Relaxed structures: amorphous Si71Al17Sr12 oxide

A learned potential made each cell by melting and quenching, and DFT then relaxed it at 0 K.

A cell of the glass, with its volume free (Al6O63Si25Sr4), relaxed in r2SCAN+rVV10:
98
Lattice="11.3555 0 0 0 11.3555 0 0 0 11.3555" pbc="T T T"
O 4.924 4.382 0.091
O 5.923 8.798 0.125
O 3.588 7.639 0.203
O 11.285 3.958 0.302
Si 9.66 3.903 0.496
O 8.987 5.283 0.713
O 2.482 3.712 0.829
Si 1.213 4.751 0.836
O 0.429 1.233 0.921
Si 4.616 8.538 1.049
Si 10.975 9.168 1.187
Sr 7.9 7.199 1.324
Si 8.375 1.365 1.407
Si 4.033 4.026 1.351
O 9.173 2.761 1.529
O 9.4 9.238 1.566
O 6.799 1.552 1.693
O 0.068 7.676 1.654
O 3.927 9.862 1.662
O 4.516 2.699 2.117
O 0.439 10.209 2.1
Si 0.792 0.458 2.232
O 0.926 5.311 2.324
O 5.042 7.574 2.307
O 3.923 5.215 2.425
O 2.404 0.478 2.543
O 8.884 0.441 2.702
Si 0.947 6.882 2.732
O 2.461 7.411 2.739
Si 5.638 1.752 2.786
Si 3.61 10.835 2.936
Al 8.804 9.973 3.014
Si 3.879 6.695 3.071
O 4.952 0.351 3.179
O 7.362 9.143 3.472
O 11.352 1.035 3.568
Si 9.922 0.572 4.149
O 6.278 2.394 4.136
O 0.368 7 4.23
O 9.173 7.607 4.313
O 3.237 10.042 4.3
O 6.828 6.705 4.366
O 9.819 10.336 4.381
O 4.033 6.588 4.652
Si 7.617 8.07 4.667
Si 10.46 7.262 5.173
O 9.196 1.397 5.297
Al 5.573 6.113 5.361
Si 5.651 2.875 5.544
O 5.299 4.425 5.538
O 4.215 2.105 5.76
Si 3.312 9.933 5.921
O 10.25 5.95 6.133
O 10.803 8.466 6.218
O 7.447 8.589 6.198
O 2.124 8.923 6.428
O 4.741 9.465 6.397
O 2.945 11.353 6.646
O 0.04 1.608 6.76
O 6.549 2.53 6.861
O 0.879 4.29 6.907
Al 9.622 1.623 6.969
O 5.4 6.762 6.961
Si 3.596 1.387 7.072
Sr 3.394 5.329 7.129
Si 0.789 8.442 7.143
Al 5.895 8.419 7.118
Si 11.293 5.582 7.307
O 1.011 6.814 7.45
Si 0.877 2.722 7.483
O 2.445 2.403 7.673
O 9.392 3.229 7.671
O 4.676 1.418 8.28
O 9.098 0.651 8.383
Si 5.876 2.566 8.374
O 0.234 9.33 8.391
Sr 8.951 9.473 8.409
O 5.197 4.026 8.646
O 10.56 5.291 8.738
O 6.316 8.886 8.739
O 0.293 2.929 9.027
Si 10.18 3.718 8.962
O 6.894 2.143 9.504
O 3.534 5.983 9.483
O 1.931 8.118 9.694
Al 8.449 1.502 9.786
Si 1.077 9.508 9.834
Al 5.108 5.231 9.946
O 1.907 10.824 9.915
Si 6.654 8.1 10.116
O 6.202 6.546 10.177
O 9.332 3.214 10.278
O 8.223 8.248 10.369
Si 2.66 6.923 10.469
Sr 1.934 1.646 10.637
O 11.249 9.328 10.955
O 1.568 5.973 11.199
O 8.59 0.706 11.321

A cell of the glass, with its volume free (Al6O63Si25Sr4), relaxed in r2SCAN+rVV10:
98
Lattice="11.3334 0 0 0 11.3334 0 0 0 11.3334" pbc="T T T"
Si 7.677 0.905 0.04
Si 5.763 9.917 0.032
O 1.234 11.297 0.05
Si 0.79 1.478 0.226
O 2.087 2.486 0.309
O 9.168 4.757 0.564
O 4.264 9.807 0.632
Al 9.892 7.821 0.742
O 10.47 9.389 0.655
Si 2.168 4.056 0.76
O 6.824 9.127 0.849
O 11.181 6.671 1.001
Al 0.654 10.035 1.153
O 1.911 8.865 1.386
O 11.182 1.727 1.54
O 8.01 0.799 1.592
O 0.807 4.308 1.604
O 3.337 4.662 1.657
O 8.629 7.177 1.723
Si 3.434 8.956 1.762
O 4.025 7.448 2.027
Al 8.825 5.494 2.121
Si 0.224 5.678 2.183
Al 3.208 6.038 2.716
Sr 6.524 7.692 2.665
O 0.589 10.853 2.723
O 8.361 3.018 2.934
Si 11.324 0.962 2.966
Si 8.398 1.404 3.012
O 10.29 5.317 3.146
O 7.379 5.311 3.152
O 1.371 6.416 3.177
O 3.773 9.719 3.18
O 9.787 0.857 3.6
O 5.878 3.109 3.789
Si 7.33 3.886 3.924
O 4.63 0.709 4.04
O 0.821 1.931 4.004
O 7.288 0.937 4.148
O 3.954 5.653 4.2
Si 5.83 1.661 4.521
Si 4.223 10.529 4.467
Al 0.589 7.358 4.578
O 1.36 8.841 4.85
O 10.172 7.546 4.875
O 5.587 9.839 5.075
O 5.673 7.239 5.225
O 7.923 3.793 5.407
O 7.846 8.598 5.454
Si 0.603 1.594 5.594
Sr 10.13 4.666 5.629
Si 4.583 6.054 5.598
O 3.108 10.579 5.648
O 0.48 11.298 5.561
Si 1.555 10.097 5.793
O 0.81 6.271 5.918
Si 6.263 8.595 5.857
Si 9.324 8.231 6.037
O 5.839 1.854 6.12
O 10.65 2.357 6.148
Sr 8.529 1.069 6.434
O 2.408 4.372 6.447
O 5.33 4.884 6.386
O 1.93 1.835 6.515
O 3.421 6.756 6.544
O 9.921 9.637 6.638
Si 2.067 5.917 6.842
Al 5.51 3.327 7.05
Si 2.47 3.066 7.393
O 9.222 7.238 7.397
O 6.068 8.612 7.438
O 1.196 9.756 7.376
O 3.989 2.781 7.854
Si 10.998 9.919 7.872
O 6.993 11.046 8.015
O 10.561 0.053 8.41
O 6.566 2.969 8.404
O 1.584 5.986 8.389
Si 6.728 9.572 8.579
O 9.046 2.142 8.713
O 1.503 3.377 8.659
Sr 5.048 0.842 8.937
Si 9.321 7.902 8.917
O 10.686 8.768 8.968
O 8.04 8.824 9.157
Si 7.843 3.084 9.35
O 8.392 4.599 9.426
Si 1.193 4.79 9.417
Si 9.974 1.054 9.547
O 5.579 9.616 9.74
O 10.953 4.85 9.779
O 9.405 6.906 10.239
O 11.121 1.866 10.31
Si 9.526 5.222 10.43
O 8.917 0.288 10.52
O 2.118 4.921 10.713
O 7.467 2.425 10.795
O 6.213 0.208 11.154

A cell of the glass, with its volume free (Al6O64Si25Sr5), relaxed in r2SCAN+rVV10:
100
Lattice="11.3828 0 0 0 11.3828 0 0 0 11.3828" pbc="T T T"
O 6.007 5.94 0.075
Si 6.264 9.515 0.17
O 5.112 8.377 0.362
O 7.001 2.902 0.566
O 11.206 1.926 0.654
Si 2.157 6.645 0.702
Si 5.173 6.92 1.104
O 8.909 0.65 1.227
O 3.649 6.324 1.215
O 6.507 10.387 1.51
Si 10.193 1.46 1.825
O 4.676 3.05 1.82
O 10.018 7.605 1.759
O 1.225 7.034 1.97
Si 6.345 3.008 2.082
Al 7.489 0.232 2.287
O 2.128 3.539 2.267
O 5.869 7.065 2.532
Sr 7.899 8.445 2.541
Si 3.41 2.556 2.623
O 9.697 2.81 2.596
Si 11.123 6.838 2.595
O 11.187 0.519 2.685
O 10.775 5.263 2.726
O 6.636 1.608 2.816
O 3.333 1.011 3.035
O 6.635 4.261 3.003
O 8.218 10.705 3.543
Si 10.267 3.957 3.585
Si 1.746 3.959 3.827
O 0.298 3.385 4.232
Si 11.284 0.242 4.262
O 11.267 7.399 4.264
O 3.06 3.036 4.38
O 1.931 5.45 4.351
Sr 5.555 5.661 4.438
O 11.109 10.026 4.478
Al 2.86 1.182 4.729
O 9.264 4.438 4.712
O 10.023 1.089 4.842
O 8.918 8.612 4.914
O 1.258 0.675 4.964
Si 10.506 8.688 5.097
Al 8.015 10.166 5.139
Al 1.052 6.492 5.442
O 6.322 9.874 5.387
O 2.217 7.552 6.119
O 3.71 1.012 6.236
Si 9.25 1.256 6.233
Al 8.535 4.129 6.238
O 4.786 7.883 6.243
O 8.098 2.411 6.259
O 7.331 5.465 6.524
O 8.44 11.24 6.504
O 10.9 8.537 6.644
O 0.05 5.832 6.658
Si 5.878 9.019 6.663
O 3.894 5.613 6.954
Si 3.499 7.222 6.987
O 7.209 8.16 7.081
Sr 6.256 1.073 7.303
O 10.408 1.557 7.311
O 9.611 4.218 7.596
Si 7.588 6.68 7.603
Si 3.236 1.588 7.69
O 3.767 3.135 7.658
O 0.383 10.708 7.717
Si 10.382 5.585 7.824
O 5.343 10.023 7.787
O 1.645 1.582 7.97
O 9.172 6.712 8.035
Si 0.211 0.857 8.14
Si 11.151 9.254 8.097
Si 3.644 4.626 8.235
O 3.398 7.604 8.558
O 4.173 0.871 8.777
O 2.174 4.931 8.807
O 0.925 8.397 8.845
O 6.696 6.578 8.966
O 9.905 9.345 9.089
Al 4.53 10.604 9.247
O 11.097 5.718 9.321
O 4.713 4.87 9.408
O 7.288 1.614 9.498
Si 2.393 8.477 9.524
O 3.005 9.933 9.648
O 10.982 0.945 9.666
O 7.265 4.274 9.793
Si 0.99 4.856 9.883
Si 6.138 5.408 9.947
O 0.505 3.34 9.967
Sr 8.566 11.03 10.18
O 5.872 10.495 10.341
Si 10.806 2.319 10.549
Si 7.657 2.84 10.464
O 9.303 2.878 10.561
Sr 9.539 7.469 10.587
O 2.208 7.821 10.989
O 1.422 5.397 11.332
O 7.737 8.845 11.297

A cell of the glass, with its volume free (Al6O63Si25Sr4), relaxed in r2SCAN+rVV10:
98
Lattice="11.5067 0 0 0 11.5067 0 0 0 11.5067" pbc="T T T"
O 2.331 8.175 0.269
O 2.084 11.155 0.35
Si 1.629 1.239 0.461
Al 1.314 9.584 0.576
O 0.071 1.45 0.698
O 0.006 4.249 0.705
O 9.951 6.58 0.683
O 10.935 8.877 0.671
O 5.24 8.874 1.237
Si 5.324 4.599 1.404
O 5.151 6.216 1.367
Al 10.91 2.877 1.57
O 6.844 4.141 1.635
Si 10.011 7.845 1.641
O 2.486 1.786 1.775
O 9.185 2.893 1.917
O 8.572 8.412 2.067
Si 5.147 7.587 2.203
O 1.522 9.532 2.337
O 4.323 4.05 2.533
Sr 3.815 10.987 2.534
Si 8.072 3.743 2.669
O 10.894 7.945 3.016
O 0.297 2.738 3.098
O 3.811 7.751 3.128
Si 1.718 2.077 3.224
O 6.387 7.537 3.243
O 8.708 5.111 3.288
Si 7.738 8.407 3.472
Si 0.728 8.753 3.456
O 1.702 0.517 3.766
O 7.44 9.904 3.931
O 5.498 0.212 3.997
O 7.33 3.021 3.958
Si 3.8 4.077 4.049
O 2.728 2.886 4.205
O 1.465 7.545 4.253
O 3.089 5.496 4.403
Si 3.017 7.084 4.377
O 8.543 7.579 4.614
O 0.344 9.849 4.627
Al 8.528 5.85 4.791
Si 6.367 10.734 4.864
O 5.048 3.952 5.028
Si 1.334 11.115 5.053
Si 6.535 3.391 5.324
O 2.777 10.331 5.282
O 5.337 9.569 5.456
O 7.335 4.877 5.826
O 3.495 7.784 5.758
Sr 10.573 8.023 6.002
Si 3.862 9.351 5.992
O 0.735 0.476 6.214
O 7.205 11.181 6.201
O 9.467 5.844 6.35
O 6.567 2.458 6.557
O 9.602 9.896 6.583
Si 8.259 5.177 7.219
Si 8.419 10.726 7.175
Al 0.638 1.594 7.555
O 3.709 9.628 7.595
O 11.186 3.04 7.763
O 8.938 0.624 7.909
O 2.302 1.692 8.027
O 8.639 3.841 8.017
O 5.227 7.548 8.136
O 7.505 6.229 8.169
O 7.768 9.942 8.496
Sr 6.73 1.824 8.683
O 11.496 0.517 8.816
Si 10.072 3.523 8.82
Si 4.132 8.543 8.753
Si 6.204 6.607 9.057
O 2.68 7.85 9.108
Si 9.962 0.72 9.215
O 3.308 3.795 9.232
Si 3.173 2.197 9.291
O 5.356 5.255 9.32
Sr 2.352 10.979 9.295
O 4.5 1.33 9.387
O 10.353 4.842 9.674
O 9.627 2.231 9.753
O 9.606 8.531 9.859
Si 8.498 9.805 9.949
O 4.621 9.38 10.031
Si 4.093 4.775 10.215
O 9.441 11.104 10.248
O 0.671 9.542 10.258
O 0.42 6.973 10.431
O 6.482 7.34 10.436
Si 2.151 7.219 10.526
O 2.213 1.854 10.595
Si 11.049 8.46 10.554
O 2.981 5.856 10.705
Al 5.935 8.858 11.116
O 7.399 9.769 11.088
Al 10.87 5.432 11.219
O 4.755 4.041 11.496

A cell of the glass, with its volume free (Al6O63Si25Sr4), relaxed in r2SCAN+rVV10:
98
Lattice="11.3133 0 0 0 11.3133 0 0 0 11.3133" pbc="T T T"
O 8.852 0.01 0.065
O 1.061 9.925 0.187
O 2.251 5.435 0.364
Si 7.987 6.957 0.413
O 8.766 8.374 0.432
Si 1.4 0.093 0.84
O 2.818 8.018 0.84
O 11.046 4.616 0.922
O 4.74 6.181 0.915
Si 3.187 6.428 1.194
O 5.624 2.863 1.387
O 0.081 0.683 1.536
O 7.479 6.636 1.925
O 2.628 11.284 1.868
Sr 4.686 9.783 1.967
O 5.935 0.419 2.323
Si 10.933 4.34 2.54
Si 5.548 1.931 2.707
O 10.487 2.84 2.737
Sr 8.202 10.968 2.678
O 2.919 6.418 2.784
O 6.777 9.029 2.908
Si 11.109 1.329 3.044
O 9.879 5.458 3.026
Si 7.491 7.649 3.194
O 1.028 4.664 3.311
Al 2.804 0.865 3.403
O 4.088 2.04 3.423
O 9.114 7.93 3.549
O 1.258 1.626 3.704
O 0.455 7.176 3.693
O 10.053 0.473 3.818
O 6.765 2.372 3.798
Si 1.7 6.105 3.776
Si 10.182 6.781 3.91
O 3.206 10.762 4.291
O 6.861 6.882 4.463
Si 7.287 3.182 5.071
O 8.908 3.653 5.126
O 2.327 5.838 5.225
O 3.377 8.371 5.21
O 6.357 4.466 5.321
Sr 1.675 3.376 5.542
O 10.043 6.339 5.46
Si 3.337 9.914 5.615
Si 6.46 6.022 5.76
Al 3.441 6.889 6.085
O 5.059 6.411 6.392
O 4.7 10.423 6.36
O 2.084 1.415 6.51
O 7.525 2.358 6.52
Si 9.059 2.97 6.622
O 10.276 1.903 6.748
O 7.706 6.253 6.829
Si 9.217 6.778 6.769
O 9.38 8.395 6.817
O 2.111 10.09 6.755
O 9.2 10.901 6.993
O 6.992 9.387 7.11
O 0.662 4.453 7.35
Si 1.854 0.254 7.5
Si 8.519 9.562 7.566
Si 5.564 9.959 7.615
O 2.716 7.227 7.661
Si 10.123 0.656 7.77
O 9.334 3.99 7.865
O 10.198 6.377 8.022
Sr 0.513 8.462 7.96
O 0.281 0.002 8.085
Si 10.728 4.807 8.193
O 4.794 8.801 8.427
O 5.885 11.187 8.622
O 2.867 0.324 8.763
Si 3.63 7.797 8.867
O 9.279 1.165 9.073
O 8.833 9.461 9.131
O 4.271 6.618 9.74
O 2.492 8.701 9.67
O 10.993 4.702 9.837
Si 3.287 1.043 10.146
O 4.122 2.403 10.12
Si 5.91 11.284 10.235
O 5.884 4.546 10.427
Si 8.545 1.345 10.523
O 6.798 1.427 10.462
Si 5.435 6.041 10.738
O 6.675 7.081 10.746
O 4.398 0.001 10.843
O 0.577 7.361 10.752
Al 8.337 9.717 10.774
O 6.612 10.041 10.936
O 1.898 1.103 10.98
Al 5.534 2.957 10.994
O 8.965 2.754 11.128
Al 9.684 4.288 11.064
Al 0.67 5.624 11.056
Si 1.689 8.507 11.084
O 8.842 5.736 11.164
